Relaxed point defects in NbMg2Au3O6 (C2/m)

Each is one defect in a periodic cell, named by the atoms that it adds and removes. Nearby atoms may have rearranged, and its site needn't be the most stable one. Unless it was free, the lattice is the bulk crystal's, which may come from another functional.

Nb in place of one O atom (Au18Mg12Nb7O35, charge -3), loosely relaxed in r2SCAN:
72
Lattice="-7.1807 0 6.1556 -5.3824 9.3059 -0.0017 -8.9664 0 -6.1606" pbc="T T T"
Nb -11.629 4.577 -6.046
Nb -14.349 9.205 -5.315
O -10.024 1.606 -4.977
O -12.648 5.653 -4.982
Au -12.6 3.15 -3.269
Au -12.537 7.186 -3.183
Au -9.795 7.706 -3.158
Au -7.209 3.258 -3.059
Au -15.205 4.647 -3.109
Au -9.856 4.657 -3.091
Au -7.68 0.479 -2.975
Au -10.182 1.587 -2.925
Au -15.436 7.701 -2.949
Mg -18.872 7.629 -1.364
O -4.468 1.49 -1.198
Mg -13.406 1.568 -1.213
O -12.525 3.298 -1.173
O -9.803 7.823 -1.164
O -15.191 4.636 -1.062
O -9.789 4.642 -1.056
O -4.393 4.646 -1.096
O -17.905 5.953 -1.143
O -12.658 6.204 -1.097
O -7.262 3.208 -1.03
O -7.168 6.135 -1.035
O -7.213 0.095 -0.928
O -9.994 1.476 -0.879
O -15.357 7.856 -0.914
O -17.847 9.205 -0.856
O -6.793 9.262 -0.845
Mg -2.627 1.457 -0.155
Mg -5.351 3.084 -0.192
Mg -10.769 6.241 -0.215
Nb -13.432 4.735 -0.065
Mg -13.453 7.808 -0.056
Mg -8.038 7.773 -0.143
O -20.248 7.905 -0.073
Nb -5.426 0.039 0.019
O -14.799 1.15 0.031
Mg -8.088 1.578 0.037
Mg -10.806 3.13 -0.044
Mg -16.147 6.152 -0.049
Mg -5.296 6.187 0.02
Mg -16.059 2.979 0.073
Nb -8.05 4.666 0.113
Nb -16.158 9.278 0.355
O -6.198 1.599 0.834
O -3.573 2.956 0.844
O -11.596 7.774 0.759
O -8.955 9.286 0.821
O -11.92 1.588 0.931
O -9.006 6.219 0.886
O -9.002 3.134 1.036
O -17.03 4.615 1.013
O -6.288 4.611 0.987
O -11.67 4.672 0.956
O -14.331 6.282 0.999
O -17.163 7.583 0.983
O -14.373 3.509 1.11
Nb -18.808 9.114 1.076
O -8.955 0.035 1.186
O -6.458 7.54 1.16
Au -9.96 9.298 2.765
Au -8.945 6.022 2.919
Au -11.761 1.547 2.96
Au -11.604 4.624 3.013
Au -8.959 3.03 3.102
Au -14.341 6.222 3.055
Au -11.863 7.422 3.141
Au -6.423 1.864 3.272
Au -14.048 9.294 3.254
O -8.882 3.015 5.132

Nb in place of one O atom (Au18Mg12Nb7O35, charge +2, atomic moments summing to 0.8 μB), loosely relaxed in r2SCAN:
72
Lattice="-7.1807 0 6.1556 -5.3824 9.3059 -0.0017 -8.9664 0 -6.1606" pbc="T T T"
Nb -14.388 9.286 -6.004
O -12.477 6.064 -5.192
O -9.807 1.483 -5.099
O -12.874 9.03 -4.852
Au -12.664 3.243 -3.305
Au -9.754 4.848 -3.246
Au -12.477 6.194 -3.158
Au -7.283 3.026 -3.129
Au -15.135 7.537 -3.089
Au -9.867 7.853 -3.093
Au -12.518 9.216 -2.887
Au -17.368 9.092 -2.772
Au -9.616 1.09 -2.7
Mg -13.524 1.344 -1.437
Mg -10.643 3.084 -1.444
O -12.662 3.171 -1.233
O -9.719 4.768 -1.178
O -15.413 1.475 -1.064
O -7.268 3.09 -1.07
O -15.311 4.598 -1.102
O -4.45 4.672 -1.144
O -12.489 6.227 -1.082
O -7.138 6.164 -1.077
O -17.951 6.274 -1.054
O -15.165 7.665 -1.006
O -9.919 7.829 -1.023
O -7.132 9.242 -1.014
O -7.034 0.002 -0.878
O -4.457 1.409 -0.801
Nb -13.557 4.807 -0.347
Mg -5.367 3.074 -0.059
Mg -5.339 6.225 -0.067
Mg -8.065 7.708 -0.068
Nb -16.126 9.274 -0.138
Mg -16.154 3.024 0.046
Nb -8.024 4.637 -0.006
Mg -16.176 6.207 -0.009
Mg -10.703 6.175 -0.036
Mg -13.385 7.796 0.045
Mg -2.652 1.493 0.094
Mg -8.029 1.554 0.08
O -12.648 0.706 0.177
O -10.565 1.974 0.154
Mg -18.88 7.778 0.217
Nb -10.649 9.261 0.253
O -14.168 3.083 0.941
O -3.524 3.203 0.884
O -11.79 4.416 0.884
O -17.079 4.656 0.904
O -6.227 4.668 0.922
O -14.253 6.031 0.977
O -8.952 6.125 0.989
O -6.309 7.68 1.014
O -16.949 7.815 0.951
O -14.449 9.283 0.952
O -6.263 1.536 1.052
Nb -12.256 2.441 1.103
O -8.629 3.245 1.145
O -11.623 7.657 1.09
O -8.953 9.189 1.146
Au -6.513 1.52 3.042
Au -6.313 4.624 2.977
Au -11.675 4.652 2.956
Au -14.279 6.168 3.039
Au -8.979 6.232 3.044
Au -8.974 3.115 3.113
Au -11.58 7.762 3.135
Au -14.425 9.275 3.074
Au -11.645 1.501 3.255
O -8.984 3.053 5.14
O -11.566 7.887 5.165
Nb -9.854 4.666 5.882

Nb in place of one O atom (Au18Mg12Nb7O35, charge +4, atomic moments summing to 0.9 μB), loosely relaxed in r2SCAN:
72
Lattice="-7.1807 0 6.1556 -5.3824 9.3059 -0.0017 -8.9664 0 -6.1606" pbc="T T T"
O -9.881 1.427 -5.207
O -12.459 6.153 -5.151
Au -12.971 9.297 -3.838
Au -9.886 1.531 -3.173
Au -15.268 7.724 -3.169
Au -7.092 3.053 -3.107
Au -12.552 3.152 -3.082
Au -9.878 4.459 -3.094
Au -15.231 4.65 -3.079
Au -12.464 6.267 -3.111
Au -9.581 7.08 -2.775
O -1.951 0.005 -1.154
O -9.863 1.635 -1.116
O -12.545 6.207 -1.055
O -15.248 7.653 -1.115
O -12.598 0.006 -1.017
O -7.139 0.011 -0.985
O -12.502 3.143 -1.034
O -7.163 3.126 -1.045
O -15.212 4.612 -1.027
O -9.831 4.639 -1.034
O -4.458 4.717 -1.018
O -17.886 6.143 -1.038
O -7.177 6.215 -1.043
O -15.236 1.464 -0.946
O -4.582 1.541 -0.887
O -9.958 7.815 -0.864
Nb -16.059 9.3 -0.526
Mg -13.447 1.65 -0.093
Nb -13.437 4.684 -0.145
Nb -8.045 4.665 -0.135
Mg -18.832 7.648 -0.13
Nb -5.517 0.023 -0.001
Mg -8.067 1.576 0.031
Mg -13.448 7.751 0.03
Mg -2.798 1.555 0.12
Mg -16.127 3.079 0.074
Mg -5.417 3.123 0.139
Mg -10.74 3.152 0.078
Mg -16.134 6.135 0.064
Mg -10.783 6.218 0.134
Mg -5.368 6.216 0.103
Mg -8.183 7.749 0.136
O -17.045 7.918 0.939
O -14.599 9.298 0.875
O -11.658 1.375 0.974
O -14.269 3.164 1.004
O -8.916 3.162 1.007
O -3.551 3.217 1.043
O -17.119 4.596 1.028
O -11.755 4.672 1.042
O -6.372 4.684 1.043
O -14.306 6.137 1.002
O -8.934 6.091 1.035
O -6.288 7.869 0.957
O -3.671 0.009 1.093
O -6.316 1.531 1.128
O -11.709 7.805 1.123
Nb -17.59 9.267 2.228
Au -9.21 0.002 2.92
Au -8.836 3.135 3.043
Au -14.243 6.162 3.044
Au -3.637 0.015 3.098
Au -11.668 4.842 3.075
Au -8.924 6.166 3.068
Au -11.7 7.811 3.141
Au -6.304 1.518 3.152
Au -11.371 2.181 3.328
O -8.974 3.084 5.113
O -11.664 7.828 5.203
Nb -12.807 9.302 5.84
Nb -9.865 4.614 6.029

Nb in place of one O atom (Au18Mg12Nb7O35, charge -2, atomic moments summing to 0.9 μB), loosely relaxed in r2SCAN:
72
Lattice="-7.1807 0 6.1556 -5.3824 9.3059 -0.0017 -8.9664 0 -6.1606" pbc="T T T"
Nb -11.635 4.584 -6.056
Nb -14.376 9.228 -5.368
O -10.006 1.617 -4.988
O -12.624 5.655 -4.926
Au -12.584 3.166 -3.26
Au -12.546 7.13 -3.221
Au -9.79 7.718 -3.152
Au -7.215 3.219 -3.062
Au -15.201 4.64 -3.103
Au -9.849 4.661 -3.09
Au -7.691 0.387 -2.998
Au -15.433 7.704 -2.963
Au -10.152 1.595 -2.936
Mg -18.89 7.638 -1.374
O -4.473 1.489 -1.196
Mg -13.418 1.588 -1.23
O -12.52 3.306 -1.174
O -9.81 7.811 -1.163
O -15.189 4.634 -1.057
O -9.784 4.641 -1.057
O -4.392 4.659 -1.075
O -17.914 5.964 -1.141
O -12.655 6.197 -1.093
O -7.263 3.188 -1.038
O -7.164 6.127 -1.039
O -7.218 0.083 -0.941
O -10 1.48 -0.893
O -15.364 7.853 -0.928
O -17.859 9.219 -0.872
O -6.789 9.266 -0.843
Mg -2.64 1.466 -0.154
Mg -5.353 3.079 -0.177
Mg -10.767 6.235 -0.201
Mg -16.153 6.155 -0.05
Mg -13.454 7.8 -0.058
Mg -8.043 7.762 -0.142
Nb -5.429 0.034 0.023
O -14.794 1.153 0.032
Mg -8.087 1.572 0.033
Mg -10.804 3.136 -0.042
Nb -13.431 4.739 -0.048
Mg -5.291 6.182 0.043
O -20.228 7.912 -0.026
Mg -16.059 3.006 0.065
Nb -8.047 4.659 0.097
Nb -16.145 9.285 0.328
O -6.206 1.587 0.835
O -11.599 7.774 0.766
O -8.951 9.28 0.818
O -11.917 1.596 0.943
O -3.57 2.964 0.858
O -8.996 6.205 0.897
O -8.998 3.133 1.036
O -17.042 4.625 1.014
O -6.292 4.606 0.995
O -11.675 4.668 0.971
O -14.34 6.281 0.999
O -17.162 7.594 0.987
O -14.37 3.489 1.114
O -6.437 7.549 1.145
Nb -18.758 9.147 1.07
O -8.974 0.031 1.189
Au -4.578 0.019 2.757
Au -8.937 6.025 2.928
Au -11.75 1.562 2.966
Au -11.61 4.631 3.029
Au -8.967 3.039 3.105
Au -14.341 6.215 3.054
Au -11.863 7.431 3.141
Au -6.453 1.859 3.273
Au -14.062 9.29 3.251
O -8.892 3.028 5.139

Nb in place of one Mg atom (Au18Mg11Nb7O36, charge +3), loosely relaxed in r2SCAN:
72
Lattice="-7.1807 0 6.1556 -5.3824 9.3059 -0.0017 -8.9664 0 -6.1606" pbc="T T T"
Nb -11.758 4.755 -5.897
Nb -14.39 9.172 -5.919
O -9.773 1.643 -5.192
O -12.6 6.279 -5.086
Au -12.531 0.004 -3.085
Au -7.165 0.015 -3.1
Au -9.854 1.558 -3.1
Au -12.57 3.127 -3.06
Au -7.207 3.118 -3.118
Au -9.846 4.624 -3.106
Au -9.892 7.763 -3.087
Au -12.587 6.209 -3.018
Au -15.292 7.746 -3.029
O -15.259 1.506 -1.057
O -7.206 3.176 -1.069
O -15.214 4.678 -1.054
O -9.787 4.663 -1.052
O -12.466 9.282 -1.05
O -12.452 0.014 -1.04
O -1.643 0.018 -0.98
O -9.917 1.447 -1.049
O -4.518 1.467 -1.037
O -12.647 3.228 -0.994
O -4.342 4.657 -0.983
O -18.013 6.077 -0.98
O -12.618 6.093 -0.971
O -7.229 6.142 -1.047
O -15.295 7.836 -0.997
O -9.909 7.817 -1.042
Nb -16.155 3.103 -0.357
Mg -13.403 1.538 -0.069
Mg -8.063 1.539 -0.101
Mg -10.735 3.084 -0.119
Mg -5.383 3.075 -0.087
Mg -10.72 6.216 -0.063
Mg -5.428 6.183 -0.109
Mg -8.106 7.733 -0.071
Mg -18.827 7.803 -0.111
Mg -2.741 1.512 -0.036
Mg -16.162 6.263 -0.042
Mg -13.463 7.76 -0.048
Nb -10.749 0.014 0.149
Nb -8.075 4.638 0.078
Nb -10.776 9.282 0.085
Nb -13.323 4.687 0.244
O -14.47 3.129 0.947
O -8.978 0 1.042
O -14.369 0.052 0.988
O -6.27 1.535 0.983
O -11.654 1.58 1.008
O -8.951 3.09 0.973
O -3.546 3.094 1.025
O -17.018 4.541 0.96
O -6.28 4.638 0.975
O -14.384 6.174 1.006
O -8.943 6.164 1.037
O -17.073 7.77 1.012
O -11.646 7.751 1.029
O -8.987 9.284 1.015
O -11.592 4.638 1.068
O -6.316 7.691 1.07
Au -6.274 1.542 3.028
Au -8.994 3.071 3.028
Au -6.262 4.666 3.024
Au -8.926 0.007 3.111
Au -11.666 1.549 3.072
Au -11.579 4.639 3.126
Au -14.374 6.194 3.063
Au -8.977 6.168 3.111
Au -11.683 7.778 3.094
O -9.022 3.124 5.113
O -11.738 7.86 5.161

Nb in place of one Mg atom (Au18Mg11Nb7O36, charge +2, atomic moments summing to 0.9 μB), loosely relaxed in r2SCAN:
72
Lattice="-7.1807 0 6.1556 -5.3824 9.3059 -0.0017 -8.9664 0 -6.1606" pbc="T T T"
Nb -14.353 9.26 -6.063
Nb -11.751 4.753 -5.913
O -9.856 1.581 -5.075
O -12.586 6.282 -5.098
Au -7.165 0.021 -3.123
Au -12.574 3.123 -3.067
Au -7.205 3.113 -3.081
Au -9.858 4.637 -3.063
Au -15.214 4.653 -3.108
Au -15.279 7.766 -3.068
Au -9.886 7.751 -3.093
Au -17.905 9.284 -3.09
Au -9.905 1.561 -3.019
Au -12.588 6.223 -3.037
O -15.216 1.515 -1.131
O -12.472 9.285 -1.071
O -1.681 0.057 -1.022
O -9.916 1.459 -0.993
O -4.523 1.476 -1.043
O -12.625 3.214 -0.998
O -7.219 3.194 -1.042
O -15.209 4.626 -1.034
O -9.785 4.663 -1.012
O -4.352 4.661 -0.987
O -18.01 6.075 -0.994
O -12.623 6.098 -0.991
O -7.237 6.14 -1.033
O -15.298 7.832 -1.016
O -9.902 7.821 -1.048
O -17.814 9.301 -1.041
Nb -16.178 3.026 -0.177
Mg -13.383 1.53 -0.098
Mg -8.067 1.544 -0.109
Mg -10.737 3.089 -0.083
Mg -5.386 3.089 -0.101
Mg -16.155 6.23 -0.082
Mg -10.723 6.214 -0.063
Mg -5.425 6.216 -0.09
Mg -18.834 7.79 -0.117
Mg -13.466 7.76 -0.077
Mg -8.079 7.753 -0.067
Mg -2.76 1.516 -0.026
Nb -8.068 4.651 0.133
Nb -10.782 9.281 0.073
Nb -13.357 4.683 0.193
Nb -16.133 9.296 0.169
O -6.276 1.543 0.944
O -14.366 0.062 0.962
O -11.656 1.564 1.013
O -14.433 3.095 0.991
O -8.95 3.095 1.002
O -3.565 3.101 1.015
O -17.04 4.604 1.004
O -6.268 4.656 0.993
O -14.382 6.171 1.007
O -8.951 6.195 1.038
O -17.07 7.742 1.006
O -11.66 7.747 1
O -6.275 7.758 1.027
O -14.339 9.292 1.018
O -9.004 9.284 1.008
O -11.633 4.639 1.064
Au -6.225 1.539 2.978
Au -8.935 0.016 3.079
Au -11.668 1.543 3.071
Au -8.976 3.075 3.058
Au -11.597 4.643 3.122
Au -14.381 6.186 3.074
Au -8.974 6.164 3.106
Au -11.677 7.756 3.068
O -9.003 3.127 5.148
O -11.714 7.796 5.125

Nb in place of one Au atom (Au17Mg12Nb7O36, charge +4), loosely relaxed in r2SCAN:
72
Lattice="-7.1807 0 6.1556 -5.3824 9.3059 -0.0017 -8.9664 0 -6.1606" pbc="T T T"
O -12.503 6.098 -5.148
O -9.824 1.479 -4.965
Au -7.238 0.045 -3.108
Au -12.453 0.055 -3.056
Nb -9.978 1.817 -3.09
Au -12.506 3.089 -3.094
Au -7.265 3.055 -3.073
Au -15.204 4.624 -3.072
Au -9.87 4.595 -3.096
Au -12.549 6.181 -3.103
Au -15.237 7.902 -3.086
Au -9.882 7.723 -3.037
O -9.906 1.505 -1.203
O -7.109 0.029 -1.065
O -12.586 3.16 -1.056
O -9.802 4.636 -1.063
O -12.61 6.148 -1.053
O -12.443 0.01 -1.016
O -1.749 0.02 -1.007
O -15.286 1.535 -1.003
O -4.52 1.49 -1.044
O -7.239 3.153 -1.045
O -4.465 4.615 -1.04
O -15.173 4.652 -1.041
O -7.207 6.136 -1.008
O -17.926 6.164 -1.036
O -9.879 7.808 -1.012
O -15.316 7.885 -1.042
Mg -13.458 7.773 -0.071
Nb -5.388 0.007 0.022
Mg -2.714 1.543 -0.019
Mg -13.453 1.56 -0.013
Mg -8.055 1.561 -0.015
Mg -16.13 3.119 -0.024
Mg -10.777 3.131 0
Mg -5.387 3.077 -0.009
Nb -13.454 4.686 0.047
Mg -16.132 6.172 -0.034
Mg -10.772 6.211 -0.046
Mg -5.382 6.161 0.046
Mg -18.833 7.719 0.015
Mg -8.07 7.763 0.026
Nb -8.069 4.666 0.085
Nb -16.183 9.223 0.197
O -8.998 0.04 0.991
O -11.621 1.548 0.989
O -6.251 1.513 1.038
O -14.344 3.137 1.041
O -8.971 3.117 1.002
O -3.528 3.141 1.036
O -17.114 4.622 1.032
O -6.315 4.617 1.044
O -11.711 4.657 1.023
O -14.342 6.193 1.022
O -8.972 6.174 1.024
O -11.658 7.792 0.993
O -6.204 7.857 1.028
O -19.834 9.301 1
O -3.629 0.02 1.065
O -17.044 7.718 1.063
Au -11.628 7.742 3.027
Au -8.962 0.028 3.069
Au -11.643 1.537 3.06
Au -6.292 1.548 3.089
Au -8.967 3.091 3.07
Au -11.704 4.616 3.066
Au -14.357 6.205 3.091
Au -8.97 6.187 3.073
O -8.968 3.091 5.141
O -11.645 7.709 5.089
Nb -9.882 4.643 6.028
Nb -12.51 9.213 5.961

Nb in place of one Au atom (Au17Mg12Nb7O36, charge +3, atomic moments summing to 0.9 μB), relaxed in r2SCAN:
72
Lattice="-7.1807 0 6.1556 -5.3824 9.3059 -0.0017 -8.9664 0 -6.1606" pbc="T T T"
O -12.505 6.106 -5.148
O -9.826 1.486 -4.995
Au -12.502 0.022 -3.051
Au -7.23 0.043 -3.107
Nb -9.947 1.793 -3.091
Au -12.531 3.071 -3.092
Au -7.209 3.067 -3.073
Au -15.215 4.633 -3.066
Au -9.854 4.603 -3.097
Au -12.555 6.179 -3.101
Au -15.252 7.891 -3.088
Au -9.88 7.725 -3.041
O -9.91 1.508 -1.177
O -7.108 0.029 -1.062
O -9.79 4.638 -1.062
O -12.61 6.147 -1.053
O -12.458 0.001 -1.001
O -1.754 0.017 -1.011
O -15.286 1.535 -1.008
O -4.52 1.491 -1.037
O -12.589 3.16 -1.049
O -7.223 3.163 -1.031
O -4.462 4.626 -1.036
O -15.173 4.656 -1.033
O -7.204 6.141 -1.005
O -17.93 6.165 -1.033
O -9.886 7.807 -1.015
O -15.314 7.879 -1.041
Mg -10.768 6.208 -0.055
Mg -13.458 7.772 -0.078
Nb -5.388 0.005 0.035
Mg -2.711 1.54 -0.011
Mg -13.452 1.561 -0.018
Mg -8.059 1.563 -0.027
Mg -16.129 3.117 -0.021
Mg -10.773 3.128 -0.012
Mg -5.384 3.082 -0.006
Mg -16.133 6.175 -0.033
Mg -5.381 6.168 0.048
Mg -18.835 7.72 0.018
Mg -8.075 7.76 0.018
Nb -13.45 4.679 0.058
Nb -8.062 4.661 0.087
Nb -16.186 9.235 0.182
O -8.999 0.037 0.99
O -6.258 1.518 1.033
O -11.623 1.552 0.995
O -14.332 3.135 1.03
O -8.97 3.117 1.003
O -3.531 3.142 1.028
O -17.11 4.622 1.028
O -6.307 4.627 1.047
O -11.695 4.66 1.014
O -14.34 6.198 1.02
O -8.97 6.175 1.021
O -11.662 7.784 0.988
O -6.214 7.853 1.025
O -19.833 9.301 0.998
O -3.636 0.01 1.055
O -17.038 7.722 1.058
Au -11.655 7.731 3.03
Au -8.968 0.025 3.066
Au -11.642 1.541 3.066
Au -6.304 1.548 3.086
Au -8.971 3.085 3.069
Au -11.681 4.629 3.065
Au -14.351 6.211 3.092
Au -8.97 6.189 3.073
O -8.969 3.092 5.138
O -11.654 7.716 5.098
Nb -9.88 4.64 6.038
Nb -12.517 9.223 5.973

Au in place of one O atom (Au19Mg12Nb6O35, charge +1), loosely relaxed in r2SCAN:
72
Lattice="-7.1807 0 6.1556 -5.3824 9.3059 -0.0017 -8.9664 0 -6.1606" pbc="T T T"
Nb -14.374 9.3 -5.975
O -12.541 6.131 -5.194
O -9.853 1.531 -5.042
Au -12.59 6.228 -3.151
Au -7.201 0.033 -3.085
Au -12.591 3.141 -3.134
Au -9.989 4.699 -3.122
Au -7.526 3.297 -3.044
Au -9.921 7.654 -3.05
Au -15.251 7.777 -2.982
Au -17.876 9.29 -3.049
Au -9.96 1.571 -2.935
O -12.589 3.137 -1.056
O -15.258 4.685 -1.082
O -9.868 4.71 -1.062
O -4.493 4.662 -1.093
O -17.947 6.198 -1.056
O -12.582 6.248 -1.09
O -7.189 6.226 -1.052
O -7.123 0.041 -1.035
O -15.415 1.513 -1.041
O -4.455 1.496 -1.01
O -7.243 3.101 -1.013
O -9.874 7.786 -1.008
O -17.754 9.274 -0.968
O -7.071 9.27 -0.966
O -15.248 7.847 -0.898
O -10.023 1.514 -0.811
Mg -13.553 1.468 -0.524
Nb -13.484 4.742 -0.187
Nb -5.34 0.075 -0.096
Nb -8.08 4.692 -0.127
Mg -2.69 1.551 0.047
Mg -16.198 3.113 0
Mg -5.388 3.107 -0.021
Mg -10.767 3.222 0.011
Mg -16.169 6.194 0.021
Mg -5.384 6.22 -0.02
Mg -10.752 6.267 0.046
Mg -18.84 7.743 -0.019
Mg -13.376 7.774 0.02
Mg -8.08 7.765 0.042
Mg -8.076 1.57 0.083
Nb -16.091 9.266 0.234
O -6.23 1.533 1.019
O -8.943 3.23 1.016
O -3.564 3.194 0.977
O -14.441 3.3 0.997
O -17.17 4.658 0.982
O -6.357 4.666 0.959
O -11.771 4.756 0.954
O -14.309 6.146 0.987
O -8.918 6.143 1.009
O -11.579 7.834 1.042
O -19.758 9.283 0.99
O -3.633 0 1.063
O -17.071 7.716 1.051
O -6.264 7.758 1.093
O -14.229 9.227 1.075
Au -12.707 2.165 1.806
Au -10.852 0.965 2.837
Au -11.707 4.712 3.011
Au -6.312 4.672 3.013
Au -14.342 6.214 3.04
Au -6.304 1.589 3.065
Au -8.985 3.162 3.064
Au -8.96 6.214 3.052
Au -11.574 7.775 3.094
Au -13.99 9.123 3.147
O -9 3.104 5.116
O -11.687 7.846 5.151
Nb -9.906 4.656 5.993

Au in place of one O atom (Au19Mg12Nb6O35, charge -1), loosely relaxed in r2SCAN:
72
Lattice="-7.1807 0 6.1556 -5.3824 9.3059 -0.0017 -8.9664 0 -6.1606" pbc="T T T"
O -9.82 1.437 -5.154
O -12.491 6.186 -5.12
Au -9.834 7.733 -3.208
Au -7.165 0.016 -3.129
Au -9.858 1.506 -3.096
Au -7.245 3.071 -3.096
Au -9.852 4.631 -3.104
Au -12.533 6.218 -3.093
Au -15.22 7.682 -3.136
Au -12.527 3.032 -3.032
O -7.14 0.002 -1.081
O -15.301 1.539 -1.051
O -15.225 4.596 -1.067
O -9.813 4.654 -1.068
O -17.962 6.112 -1.057
O -12.588 6.204 -1.069
O -15.179 7.581 -1.08
O -9.878 7.764 -1.119
O -7.178 9.291 -1.105
O -9.893 1.547 -1.015
O -12.578 2.96 -0.999
O -7.212 3.067 -1.009
O -7.154 6.18 -1.041
O -17.968 9.293 -1.041
O -4.477 1.499 -0.905
O -4.467 4.596 -0.777
Nb -16.114 9.177 -0.389
Nb -10.746 9.301 -0.18
Nb -13.403 4.601 -0.076
Nb -8.056 4.628 -0.121
Mg -13.549 1.513 0.003
Mg -16.157 3.092 0.019
Mg -10.728 3.112 -0.021
Mg -16.12 6.095 0.013
Mg -10.756 6.209 -0.041
Mg -13.422 7.696 0.02
Mg -8.08 7.722 -0.013
Mg -8.082 1.514 0.067
Mg -2.69 1.515 0.078
Mg -5.367 6.192 0.059
Mg -18.827 7.731 0.051
Mg -5.38 3.065 0.225
O -11.709 4.632 0.772
O -16.963 7.69 0.883
O -14.407 9.203 0.894
O -6.281 1.446 1.028
O -14.357 3.144 0.991
O -8.909 3.154 1.003
O -17.096 4.611 1.033
O -6.388 4.652 1.044
O -14.295 6.068 1.008
O -8.931 6.143 0.965
O -11.611 7.845 0.983
O -6.256 7.81 0.976
O -9.019 9.23 1.002
O -19.858 9.273 0.984
O -3.497 3.092 1.107
Au -11.534 1.188 1.736
Au -11.592 5.438 2.938
Au -8.916 6.176 3.033
Au -11.654 8.032 3.037
Au -14.429 9.276 2.958
Au -8.951 9.263 3.046
Au -6.309 1.579 3.059
Au -8.954 3.09 3.073
Au -6.313 4.62 3.076
Au -14.324 6.156 3.057
Au -11.713 2.964 3.566
O -11.653 7.791 5.11
O -8.988 3.095 5.161
Nb -12.606 9.289 6.002
Nb -9.89 4.626 6.105

Au in place of one O atom (Au19Mg12Nb6O35, charge -3), loosely relaxed in r2SCAN:
72
Lattice="-7.1807 0 6.1556 -5.3824 9.3059 -0.0017 -8.9664 0 -6.1606" pbc="T T T"
Nb -11.613 4.683 -6.119
Nb -14.415 9.28 -5.794
O -12.508 6.199 -5.201
O -9.914 1.695 -5.142
Au -6.773 0.067 -4.122
Au -15.308 6.329 -3.255
Au -12.437 0 -3.119
Au -9.969 1.918 -3.07
Au -7.144 3.05 -3.104
Au -12.591 3.172 -3.111
Au -9.885 4.767 -3.128
Au -12.536 6.306 -3.112
Au -9.88 7.792 -3.138
Au -14.469 8.75 -3.023
O -7.281 6.218 -1.179
O -7.216 3.065 -1.08
O -9.842 4.714 -1.1
O -4.36 4.67 -1.094
O -17.942 6.186 -1.075
O -9.903 7.833 -1.082
O -12.435 0.059 -1.049
O -1.71 0.108 -0.963
O -4.497 1.541 -1.047
O -9.896 1.621 -1.003
O -12.535 3.214 -1.049
O -12.544 6.227 -1.024
O -7.107 0.031 -0.943
O -15.166 7.937 -0.937
O -15.19 1.373 -0.843
O -15.161 4.691 -0.84
Mg -5.35 6.237 -0.221
Mg -13.369 1.63 -0.077
Mg -16.097 3.089 -0.057
Mg -5.368 3.118 -0.066
Nb -8.018 4.696 -0.072
Mg -16.096 6.278 -0.086
Mg -18.773 7.766 -0.126
Mg -8.098 7.807 -0.12
Nb -5.439 0.028 -0.046
Nb -10.682 0.055 -0.011
Mg -8.036 1.592 0.026
Mg -2.7 1.589 -0.028
Mg -10.737 3.196 -0.008
Nb -13.464 4.721 -0.04
Mg -10.744 6.228 -0.034
Mg -13.396 7.825 0.055
O -6.301 4.704 0.701
O -6.334 7.652 0.753
O -8.953 6.171 0.942
O -3.615 0.007 1.003
O -6.196 1.511 1.049
O -11.566 1.612 1.021
O -14.243 3.162 1.028
O -8.924 3.208 0.967
O -3.579 3.161 0.987
O -17.04 4.715 0.979
O -11.666 4.703 1.014
O -14.267 6.292 0.991
O -16.974 7.804 0.961
O -8.977 0.101 1.092
O -11.575 7.788 1.056
Au -9.018 3.128 3.044
Au -11.622 4.687 3.033
Au -9.031 6.216 3.016
Au -14.372 6.289 2.986
Au -11.649 1.592 3.06
Au -6.354 3.787 3.052
Au -11.611 7.738 3.135
Au -8.932 0.094 3.153
Au -6.227 1.216 3.201
O -9.009 3.184 5.115
O -11.602 7.878 5.19

Au in place of one O atom (Au19Mg12Nb6O35, charge -2, atomic moments summing to 0.8 μB), loosely relaxed in r2SCAN:
72
Lattice="-7.1807 0 6.1556 -5.3824 9.3059 -0.0017 -8.9664 0 -6.1606" pbc="T T T"
Nb -11.62 4.681 -6.122
Nb -14.41 9.287 -5.85
O -12.5 6.204 -5.195
O -9.897 1.679 -5.132
Au -6.738 0.113 -4.077
Au -15.328 6.352 -3.324
Au -9.95 1.876 -3.073
Au -7.147 3.051 -3.109
Au -12.567 3.179 -3.114
Au -9.878 4.755 -3.125
Au -12.542 6.282 -3.106
Au -9.879 7.781 -3.146
Au -17.835 9.301 -3.122
Au -14.345 8.724 -2.979
O -7.262 6.235 -1.154
O -12.463 0.057 -1.052
O -7.218 3.068 -1.081
O -12.538 3.238 -1.06
O -9.835 4.702 -1.097
O -4.365 4.674 -1.082
O -17.946 6.18 -1.079
O -9.899 7.829 -1.084
O -1.706 0.101 -0.975
O -4.498 1.54 -1.049
O -9.897 1.625 -1.013
O -12.552 6.221 -1.023
O -15.167 7.934 -0.97
O -7.114 0.036 -0.938
O -15.211 1.383 -0.888
O -15.161 4.687 -0.845
Mg -5.353 6.239 -0.188
Nb -5.435 0.02 -0.062
Mg -13.374 1.653 -0.124
Mg -5.37 3.114 -0.064
Nb -8.018 4.693 -0.077
Mg -16.105 6.274 -0.092
Mg -18.771 7.752 -0.129
Mg -8.099 7.806 -0.099
Nb -10.689 0.056 -0.039
Mg -8.038 1.595 0.038
Mg -2.698 1.584 -0.024
Mg -16.101 3.099 -0.046
Mg -10.742 3.194 -0.002
Nb -13.471 4.733 -0.012
Mg -10.747 6.223 -0.034
Mg -13.401 7.827 0.065
O -6.306 4.69 0.72
O -6.33 7.687 0.81
O -8.954 6.167 0.944
O -16.985 7.817 0.945
O -3.62 0.009 1.004
O -11.591 1.591 1.004
O -14.248 3.139 1.015
O -8.924 3.206 0.985
O -3.573 3.157 0.99
O -17.05 4.714 0.983
O -11.672 4.698 1.023
O -14.289 6.297 1.001
O -9.006 0.095 1.084
O -6.198 1.506 1.063
O -11.575 7.791 1.054
Au -11.632 4.685 3.044
Au -9.042 6.209 3.015
Au -14.369 6.29 3.004
Au -8.943 0.088 3.142
Au -11.642 1.595 3.052
Au -9.006 3.131 3.05
Au -6.32 3.808 3.079
Au -11.617 7.742 3.132
Au -6.222 1.244 3.172
O -8.998 3.177 5.11
O -11.614 7.89 5.196
